Relaxed structures: P63/mmc GaSe(0001) on Cmcm Ta3N5(001)

6 cells of GaSe(0001) on 4 of Ta3N5(001), with [11-20] along [100]; the film is strained by +4.9% and +3.1% in the plane and −2.1% along its normal. The learned potential PET-MAD placed the film on the substrate, for up to three pairs of terminations. DFT then relaxed up to 6 Å on each side of the interface, with the rest of the substrate held and the rest of the film rigid, and the same atoms of each slab alone.

The strained slab of P63/mmc GaSe(0001) alone (36 Ga and 36 Se atoms), relaxed in r2SCAN+rVV10:
72
Lattice="3.874 0 0 0 20.4808 0 0 0 33.6" pbc="T T F"
Se 2.917 2.032 6.635
Se 0.98 5.445 6.635
Se 2.917 8.859 6.635
Se 0.98 12.272 6.635
Se 2.917 15.686 6.635
Se 0.98 19.099 6.635
Ga 0.979 3.178 7.733
Ga 2.916 6.592 7.733
Ga 0.979 10.005 7.733
Ga 2.916 13.419 7.733
Ga 0.979 16.832 7.733
Ga 2.916 20.245 7.733
Ga 0.977 3.179 10.178
Ga 2.914 6.592 10.178
Ga 0.977 10.006 10.178
Ga 2.914 13.419 10.178
Ga 0.977 16.833 10.178
Ga 2.914 20.246 10.178
Se 2.915 2.033 11.274
Se 0.978 5.446 11.274
Se 2.915 8.86 11.274
Se 0.978 12.273 11.274
Se 2.915 15.687 11.274
Se 0.978 19.1 11.274
Se 0.981 3.189 14.483
Se 2.918 6.602 14.483
Se 0.981 10.016 14.483
Se 2.918 13.429 14.483
Se 0.981 16.843 14.483
Se 2.918 20.256 14.483
Ga 2.919 2.041 15.58
Ga 0.982 5.455 15.58
Ga 2.919 8.868 15.58
Ga 0.982 12.282 15.58
Ga 2.919 15.695 15.58
Ga 0.982 19.109 15.58
Ga 2.917 2.044 18.02
Ga 0.98 5.458 18.02
Ga 2.917 8.871 18.02
Ga 0.98 12.285 18.02
Ga 2.917 15.698 18.02
Ga 0.98 19.111 18.02
Se 0.98 3.191 19.116
Se 2.917 6.605 19.116
Se 0.98 10.018 19.116
Se 2.917 13.432 19.116
Se 0.98 16.845 19.116
Se 2.917 20.259 19.116
Se 2.913 2.035 22.328
Se 0.976 5.449 22.328
Se 2.913 8.862 22.328
Se 0.976 12.276 22.328
Se 2.913 15.689 22.328
Se 0.976 19.103 22.328
Ga 0.976 3.182 23.422
Ga 2.913 6.595 23.422
Ga 0.976 10.009 23.422
Ga 2.913 13.422 23.422
Ga 0.976 16.836 23.422
Ga 2.913 20.249 23.422
Ga 0.978 3.181 25.868
Ga 2.915 6.595 25.868
Ga 0.978 10.008 25.868
Ga 2.915 13.421 25.868
Ga 0.978 16.835 25.868
Ga 2.915 20.248 25.868
Se 2.916 2.035 26.965
Se 0.979 5.448 26.965
Se 2.916 8.862 26.965
Se 0.979 12.275 26.965
Se 2.916 15.689 26.965
Se 0.979 19.102 26.965
